Relaxed structures: amorphous Si54Na30Al16 oxide

A learned potential made each cell by melting and quenching, and DFT then relaxed it at 0 K.

A cell of the glass, with its volume free (Al6Na12O59Si22), relaxed in r2SCAN+rVV10:
99
Lattice="11.167 0 0 0 11.167 0 0 0 11.167" pbc="T T T"
O 0.141 1.689 0.074
O 5.495 2.486 0.167
Si 9.764 1.862 0.293
Na 7.391 3.827 0.267
O 8.957 0.421 0.518
Si 4.262 7.88 0.592
O 8.271 9.103 1.059
Na 4.351 10.81 1.157
Na 1.98 1.96 1.311
O 3.514 4.236 1.308
O 10.802 9.944 1.306
O 5.481 8.61 1.415
O 9.117 2.792 1.504
Na 0.843 7.208 1.479
Si 9.227 10.316 1.516
Al 4.803 3.122 1.656
O 3.27 7.131 1.657
O 2.123 10.646 1.863
O 7.366 6.421 1.981
Al 7.073 8.166 1.979
O 6.187 4.02 2.333
O 4.138 1.699 2.412
Al 3.084 5.529 2.354
Si 0.736 10.322 2.57
O 1.427 5.431 2.949
Si 9.382 3.202 3.047
Si 7.064 5.202 2.991
O 10.922 3.524 3.141
O 8.94 10.686 3.087
O 0.07 0.541 3.268
O 8.446 4.442 3.483
Na 2.909 8.882 3.536
O 0.628 9.025 3.498
O 7.28 8.702 3.66
Si 1.07 4.129 3.842
O 3.96 5.468 3.843
O 2.214 3.025 3.857
Al 3.375 1.746 3.968
Si 9.821 0.504 4.063
O 9.05 1.96 4.071
O 4.863 7.961 4.26
O 6.46 5.781 4.406
Na 9.747 8.685 4.513
O 2.549 0.331 4.648
Si 4.954 6.375 4.646
Si 6.084 8.979 4.681
O 5.456 10.472 4.709
O 4.736 1.835 5.113
Na 6.888 2.831 5.292
O 0.616 4.451 5.405
O 9.904 11.084 5.557
Si 5.109 0.453 5.847
O 1.818 6.692 5.857
O 2.263 9.263 5.98
Si 2.394 10.9 6.113
O 4.599 6.381 6.229
O 6.499 8.554 6.182
Si 1.489 5.224 6.501
Si 1.438 8.057 6.617
O 10.962 8.251 6.552
O 2.891 4.4 6.746
O 6.357 0.678 6.811
O 3.877 11.069 6.833
O 5.665 4.202 6.993
Al 10.623 0.195 7.136
O 1.215 0.272 7.072
Si 4.295 5.094 7.123
O 8.527 8.124 7.678
Si 6.935 8.418 7.712
O 10.175 1.697 7.924
O 7.937 3.199 7.887
Si 10.07 8.505 7.922
O 0.799 5.474 7.96
O 1.813 7.873 8.21
Si 6.453 3.669 8.315
O 10.201 10.067 8.285
Al 6.317 0.298 8.529
O 6.211 7.176 8.46
O 6.529 9.692 8.578
Si 8.819 2.055 8.706
O 4.173 5.543 8.694
O 5.572 2.42 8.786
Na 4.052 9.536 8.837
O 7.917 0.772 8.993
Na 1.108 1.953 9.135
Si 0.895 6.735 9.072
O 10.601 7.515 9.089
O 6.51 4.821 9.494
Si 5.506 6.139 9.457
O 5.035 0.301 9.792
Na 8.392 10.009 10.007
Si 4.661 1.869 10.088
O 3.118 2.236 10.079
O 9.092 2.691 10.187
Na 2.745 4.536 10.426
O 1.358 6.314 10.497
O 5.072 6.682 10.878
O 3.494 8.926 10.851
Na 1.519 10.039 10.944

A cell of the glass, with its volume free (Al7Na13O61Si22), relaxed in r2SCAN+rVV10:
103
Lattice="11.2912 0 0 0 11.2912 0 0 0 11.2912" pbc="T T T"
O 10.955 0.859 0.096
O 0.542 8.174 0.12
Al 9.236 0.356 0.292
O 10.081 6.152 0.252
Al 0.062 4.602 0.508
Na 4.895 7.995 0.487
O 1.149 3.084 0.588
O 6.349 1.604 1.19
O 2.848 8.596 1.301
O 8.731 10.336 1.363
O 8.983 1.749 1.507
O 7.448 4.004 1.819
Si 7.602 2.377 1.953
Na 9.941 7.497 2.034
O 11.1 4.552 2.245
O 7.13 6.512 2.333
O 5.825 8.942 2.338
Na 0.248 1.952 2.444
Na 5.79 11.213 2.701
Na 1.929 7.316 2.903
Si 8.874 10.059 2.919
Si 7.475 5.084 3.08
Si 6.76 7.939 3.115
Na 3.555 9.606 3.07
O 8.307 8.574 3.32
O 10.439 10.034 3.298
O 7.281 2.106 3.533
Si 10.616 5.011 3.692
O 8.963 5.072 3.716
O 1.558 10.799 3.712
O 3.936 0.538 3.872
O 11.071 6.574 3.91
O 8.094 11.051 3.947
O 9.905 1.777 4.197
O 6.387 4.799 4.238
Na 5.158 2.673 4.277
Si 8.4 1.304 4.438
Si 2.497 0.681 4.542
O 1.459 1.955 4.477
Si 0.258 10.19 4.465
O 6.313 7.544 4.62
O 3.163 8.104 4.71
O 11.256 4.146 4.895
O 0.427 8.827 5.239
Al 11.156 2.398 5.354
Al 5.781 6.026 5.38
O 4.067 5.74 5.525
Al 0.143 7.177 5.528
Na 2.368 4.095 5.689
O 11.115 11.231 5.687
Na 8.155 8.24 5.771
O 7.841 1.45 5.943
Si 3.084 7.013 5.868
O 3.854 2.357 5.963
O 1.576 6.381 6.114
Na 4.043 9.73 6.135
O 2.397 11.201 6.069
O 9.97 2.806 6.68
O 10.069 6.986 6.669
Si 0.977 0.105 6.861
O 6.568 6.284 6.922
O 0.931 1.756 7.002
Si 8.739 1.966 7.213
Na 10.773 4.761 7.349
O 3.523 7.593 7.329
Si 4.403 2.148 7.417
O 5.475 0.914 7.708
O 9.397 9.239 7.787
O 9.275 0.628 7.946
O 5.245 3.504 7.861
O 1.484 4.046 8.074
Si 9.683 7.663 8.103
O 7.832 2.886 8.178
O 0.737 10.663 8.231
Si 1.661 2.511 8.292
O 4.692 9.83 8.364
O 3.168 1.94 8.484
Si 6.771 6.51 8.493
O 7.256 10.377 8.648
O 8.284 7.111 8.707
Si 8.885 10.54 8.68
Si 5.725 10.973 8.747
Si 6.52 3.55 8.828
Na 2.183 6.011 8.771
Al 4.171 8.234 8.784
O 10.87 7.256 9.13
O 6.886 5.065 9.27
O 5.637 7.362 9.264
O 0.813 1.74 9.511
Al 0.37 11.066 9.925
O 2.97 8.118 10.042
O 9.834 10.493 10.024
O 6.185 2.831 10.239
O 5.492 0.233 10.282
O 7.986 0.936 10.508
O 10.317 3.511 10.702
Si 11.256 6.857 10.683
O 1.073 5.675 10.752
O 1.68 10.365 10.801
Si 6.497 1.37 10.857
Si 0.141 2.353 10.888
Na 8.405 4.75 11.018
Si 2.074 8.866 11.23

A cell of the glass, with its volume free (Al6Na12O59Si22), relaxed in r2SCAN+rVV10:
99
Lattice="11.2729 0 0 0 11.2729 0 0 0 11.2729" pbc="T T T"
O 10.855 7.36 0.027
O 10.766 1.594 0.116
O 8.174 2.031 0.114
Na 8.985 6.045 0.345
O 8.224 9.272 0.314
O 6.209 0.311 0.491
Si 9.63 2.726 0.573
O 5.944 8.026 1.007
O 3.412 10.294 0.997
Si 7.419 1.094 1.209
O 1.408 8.84 1.306
Si 0.006 8.075 1.429
Na 0.224 0.092 1.771
O 8.582 0.059 1.758
O 10.277 9.294 1.838
Si 8.705 9.724 1.785
Si 2.803 9.208 2.058
O 9.638 2.772 2.2
O 3.683 7.879 2.207
O 7.005 1.937 2.526
O 0.101 6.913 2.53
O 8.758 6.294 2.624
Al 5.399 8.137 2.678
Na 7.045 4.83 2.768
O 7.854 9.088 2.965
Na 0.467 3.203 3.168
Al 8.49 2.237 3.451
Si 10.154 6.388 3.493
O 6.248 6.86 3.506
O 2.582 9.964 3.483
O 0.41 1.036 3.695
O 5.185 9.63 3.709
Al 7.912 7.543 3.871
O 10.661 5.004 4.157
O 9.071 0.914 4.45
O 8.14 3.644 4.472
O 9.642 7.497 4.539
Si 3.839 9.983 4.548
Na 7.389 10.506 4.832
Si 10.664 1.133 4.901
O 3.907 0.2 5.282
Al 9.642 4.041 5.273
O 10.679 2.679 5.5
O 7.317 8.105 5.457
O 3.641 8.655 5.529
O 3.597 3.106 5.68
Na 5.435 7.048 5.66
Na 6.389 3.304 5.805
O 3.375 5.944 5.833
O 1.166 7.453 5.785
Na 10.797 8.927 5.952
Na 0.631 5.359 6.111
O 10.966 0.113 6.153
Si 2.669 7.485 6.187
Si 3.65 1.494 6.3
Si 3.403 4.48 6.618
O 9.719 5.034 6.703
Si 7.737 8.489 6.95
O 2.293 1.335 7.093
O 7.947 10.025 7.113
O 5.023 1.606 7.197
Al 0.911 0.322 7.393
O 7.607 2.29 7.413
O 9.09 7.617 7.407
O 4.816 4.532 7.457
Na 9.082 0.526 7.61
O 2.129 4.44 7.6
O 1.617 10.03 7.633
Si 9.313 6.075 7.824
O 2.923 7.705 7.816
O 6.505 7.691 7.822
Si 6.304 1.869 8.196
O 7.878 5.515 8.433
Si 1.985 8.815 8.573
O 11.245 0.846 8.801
Si 6.812 6.616 8.979
O 0.604 8.11 9.043
O 6.578 0.581 9.131
Si 4.962 4.354 9.096
O 10.354 6.015 9.056
O 5.96 3.099 9.275
Na 8.509 3.43 9.257
Al 1.987 4.306 9.384
O 5.554 5.804 9.58
O 1.228 2.886 9.927
O 3.633 4.21 9.925
Si 0.224 6.799 9.892
O 2.752 9.26 9.957
O 4.177 0.196 10.078
O 1.477 5.83 10.127
O 6.002 9.522 10.141
Si 0.581 1.462 10.164
O 7.482 7.308 10.27
Si 5.744 11.115 10.278
O 1.626 0.331 10.803
Si 2.945 10.673 10.763
O 9.72 4.087 11.071
Na 3.684 6.951 11.091
Si 6.866 8.562 11.119

A cell of the glass, with its volume free (Al7Na11O58Si21), relaxed in r2SCAN+rVV10:
97
Lattice="11.0906 0 0 0 11.0906 0 0 0 11.0906" pbc="T T T"
Si 9.811 7.532 0.01
Si 8.278 1.648 0.358
O 5.009 5.38 0.533
Al 1.739 7.102 0.532
O 2.851 8.405 0.473
Na 5.391 0.634 0.63
Si 3.612 4.637 0.595
O 5.344 9.34 0.592
O 6.866 2.228 0.738
Na 6.953 4.36 0.814
O 7.116 7.673 1.412
Na 10.894 2.833 1.603
O 9.191 1.225 1.668
O 9.739 7.24 1.704
Si 6.293 9.003 1.865
O 7.189 10.294 2.13
O 3.264 4.381 2.214
O 1.265 6.913 2.196
Na 4.362 6.54 2.622
Al 8.134 6.953 2.6
Al 8.513 0.104 2.8
O 7.549 5.338 2.884
Si 10.953 6.924 2.917
O 2.824 1.914 3.044
O 5.361 8.542 3.099
Si 2.632 3.493 3.406
O 3.276 10.432 3.402
O 5.283 1.089 3.497
O 10.31 5.59 3.521
O 9.763 10.194 3.452
O 1.059 3.668 3.605
Na 1.027 10.057 3.674
Si 3.701 0.822 3.829
O 8.294 7.95 3.985
O 10.9 8.077 4.07
O 7.926 0.899 4.241
O 6.686 3.176 4.206
Si 6.885 4.777 4.221
Al 4.153 9.109 4.181
O 5.353 5.38 4.364
Si 9.507 8.917 4.394
Si 6.519 1.592 4.45
O 3.175 7.696 4.477
Al 0.197 4.748 4.703
O 3.39 3.777 4.851
O 1.314 5.923 5.339
O 3.552 1.023 5.467
Si 4.465 4.746 5.591
O 7.58 5.2 5.633
O 4.859 9.824 5.645
Si 2.51 6.9 5.714
O 1.218 10.199 5.841
O 10.509 3.771 5.888
O 9.284 9.408 5.931
O 6.093 1.131 5.992
Si 4.752 0.225 6.27
O 3.74 5.965 6.379
Na 8.533 0.681 6.602
O 5.476 4.021 6.655
Na 1.653 2.376 6.799
O 2.278 7.926 6.95
Si 7.044 4.428 6.993
O 8.138 3.2 7.13
Si 1.359 9.312 7.117
Si 9.769 3.58 7.303
Na 4.808 8.401 7.395
Si 9.496 8.883 7.46
O 4.484 0.09 7.847
O 8.7 7.548 7.768
O 11.066 8.715 7.768
O 10.469 2.303 8.009
O 9.855 4.919 8.217
O 7.086 5.364 8.304
O 2.127 10.055 8.352
O 8.897 10.106 8.382
O 2.331 4.034 8.515
Al 8.651 6.095 8.675
Si 3.204 0.011 8.876
Na 3.6 5.921 8.852
O 2.609 1.495 8.977
Na 0.601 5.195 9.497
O 4.531 8.025 9.51
Al 10.613 1.984 9.736
Si 2.354 2.96 9.686
Si 9.306 10.465 9.947
O 10.644 0.256 9.971
O 3.763 10.573 10.288
O 0.895 2.841 10.433
O 8.769 6.506 10.393
O 8.079 0.265 10.523
Na 6.277 6.941 10.509
O 9.274 2.67 10.64
O 0.237 7.176 10.711
Si 4.079 8.986 10.703
O 9.443 9.071 10.797
O 3.481 3.215 10.867
O 2.431 5.593 11.068

A cell of the glass, with its volume free (Al6Na12O59Si22), relaxed in r2SCAN+rVV10:
99
Lattice="10.9795 0 0 0 10.9795 0 0 0 10.9795" pbc="T T T"
O 0.846 10.957 0.082
Al 3.948 1.741 0.22
Na 6.827 6.005 0.278
O 8.79 1.122 0.792
Al 6.082 10.323 0.844
Si 1.738 5.669 0.918
O 1.028 4.275 0.958
O 3.343 5.643 1.342
Al 10.96 2.971 1.435
O 1.9 8.875 1.371
O 0.755 6.652 1.799
O 3.605 2.144 1.853
O 6.054 8.982 1.898
O 6.368 0.597 1.987
Na 5.739 2.804 2.163
O 0.966 1.853 2.296
O 5.778 6.548 2.254
Al 8.049 0.95 2.361
Si 0.889 8.143 2.454
O 10.582 9.146 2.478
O 9.792 3.806 2.55
Si 4.292 5.878 2.644
Si 2.357 2.424 2.901
Si 6.457 7.885 2.957
O 7.683 2.415 3.222
O 8.02 7.586 3.319
O 4.955 4.559 3.392
O 9.049 0.07 3.484
O 2.253 3.882 3.529
Si 8.661 3.588 3.686
Na 0.475 5.261 3.668
O 3.638 6.842 3.679
Na 5.08 10.675 3.675
Si 10.255 10.048 3.828
O 1.24 7.866 3.98
O 2.768 1.39 4.145
O 7.555 4.775 4.051
O 3.098 9.733 4.115
O 5.834 8.377 4.418
O 0.628 10.712 4.489
Si 6.038 4.774 4.607
Al 2.855 8.058 4.581
Si 8.949 7.518 4.732
Si 2.225 10.956 4.696
O 9.892 6.279 4.914
O 9.637 9.002 4.923
O 9.332 3.227 5.153
Na 3.109 3.627 5.548
O 5.782 6.066 5.544
O 5.587 3.59 5.596
Si 6.224 7.606 5.814
Na 7.72 10.554 5.782
O 5.421 10.852 5.854
O 7.836 7.627 5.97
O 2.681 0.088 6.292
O 3.042 7.728 6.259
Si 8.932 2.283 6.4
O 9.61 0.806 6.482
O 7.318 1.974 6.489
Si 4.253 0.324 6.793
Na 0.011 5.629 6.789
Si 5.925 2.697 6.893
O 4.497 1.945 7.127
O 2.366 5.142 7.09
O 5.648 8.209 7.18
Si 2.765 6.651 7.426
Na 1.528 9.742 7.711
O 9.495 2.869 7.833
O 1.417 7.389 8.12
Al 10.104 1.146 8.159
O 6.168 3.569 8.249
Na 7.992 5.347 8.295
O 4.2 10.702 8.301
O 4.058 6.625 8.474
O 0.778 0.972 8.594
Si 5.419 7.531 8.668
Na 3.384 3.917 8.915
O 10.191 6.252 9.087
O 6.744 6.866 9.206
O 9.277 0.09 9.25
Si 0.564 7.004 9.468
Na 8.622 8.511 9.56
O 7.189 1.576 9.656
Si 4.09 9.982 9.699
Si 6.568 3.068 9.817
O 5.053 8.707 9.764
Na 9.822 4.114 9.882
O 2.567 9.486 9.858
Si 1.034 1.341 10.166
O 2.559 1.891 10.197
O 0.241 8.453 10.235
Si 8.217 0.522 10.384
O 7.576 4.144 10.387
O 1.685 6.217 10.363
O 5.153 2.889 10.628
O 10.891 2.375 10.701
O 7.37 10.14 10.681
Si 1.348 9.452 10.94
O 4.558 10.953 10.965

A cell of the glass, with its volume free (Al7Na13O61Si22), relaxed in r2SCAN+rVV10:
103
Lattice="11.2528 0 0 0 11.2528 0 0 0 11.2528" pbc="T T T"
Na 0.527 5.495 0.018
Si 4.16 9.684 0.024
O 7.465 11.127 0.144
Si 7.539 1.583 0.23
Si 2.552 7.921 0.254
Al 10.897 8.915 0.678
O 5.88 1.615 0.774
O 10.035 4.081 0.928
O 4.105 11.039 0.902
O 5.763 4.423 1.006
O 4.028 8.378 1.014
O 1.219 8.339 1.066
Na 9.06 6.06 1.348
O 10.675 1.472 1.493
O 8.216 2.126 1.619
Si 9.707 2.812 1.832
Si 5.077 0.729 1.867
O 9.892 9.053 2.079
Na 8.652 10.968 2.323
Si 5.892 4.934 2.525
O 7.391 5.511 2.731
O 4.035 1.556 2.781
O 4.882 6.232 2.835
O 6.095 11.134 2.826
Na 5.409 8.724 2.985
O 9.808 3.09 3.434
Si 10.158 8.442 3.542
O 5.456 3.852 3.604
O 9.675 6.903 3.626
O 3.066 7.817 3.736
O 0.475 8.611 3.913
Na 1.683 1.221 4.076
Al 8.061 6.344 4.093
Si 3.913 6.464 4.103
O 8.346 1 4.213
Al 4.613 2.468 4.184
O 7.19 7.851 4.325
Al 6.693 0.475 4.446
O 2.923 5.244 4.454
O 9.285 9.391 4.55
Si 9.457 2.068 4.663
Si 1.874 8.435 4.668
O 10.868 1.408 5.121
O 3.123 2.738 5.127
O 5.629 1.554 5.222
Si 7.825 9.025 5.231
O 2.377 9.857 5.265
O 6.766 10.224 5.309
O 4.788 6.817 5.459
O 8.078 5.471 5.564
Si 2.909 4.212 5.731
O 8.866 2.923 5.949
O 1.662 7.368 5.877
Si 8.808 4.437 6.52
O 4.289 4.54 6.633
O 1.661 4.401 6.671
Al 10.952 0.899 6.803
O 8.174 8.671 6.771
Si 4.733 6.083 6.914
Na 10.094 7.324 6.947
Si 2.441 10.355 6.866
O 10.215 5.045 6.981
O 1.115 11.223 7.119
O 9.475 0.1 7.175
Na 4.136 1.947 7.285
Na 5.664 9.905 7.3
O 3.815 10.982 7.262
Si 2.04 7.421 7.474
Al 0.471 4.931 7.79
O 6.099 6.281 7.758
O 3.516 6.764 7.768
O 2.101 8.997 7.788
Al 8.775 9.966 7.814
O 11.04 2.23 7.932
O 7.923 4.341 7.937
O 0.867 6.614 8.206
Na 8.257 1.71 8.256
Si 7.315 5.688 8.662
O 2.469 2.354 8.799
O 9.85 8.986 8.814
O 7.386 10.553 8.768
O 8.586 6.699 8.898
Si 0.927 2.502 9.065
Na 0.916 10.235 9.323
O 0.548 4.115 9.375
Na 3.039 4.843 9.459
Si 9.128 7.948 9.821
O 4.787 3.64 9.862
Na 9.442 3.728 10.016
O 6.864 5.341 10.158
O 0.557 1.508 10.346
O 5.458 9.734 10.318
Si 7.055 10.049 10.268
O 7.243 2.854 10.454
O 7.829 8.642 10.544
O 2.788 9.309 10.474
O 9.17 1.409 10.592
Na 3.733 1.83 10.56
Si 6.044 4.005 10.713
O 2.509 6.484 10.898
O 10.151 7.536 11.003
Si 10.589 0.871 11.207
O 10.798 10.512 11.196
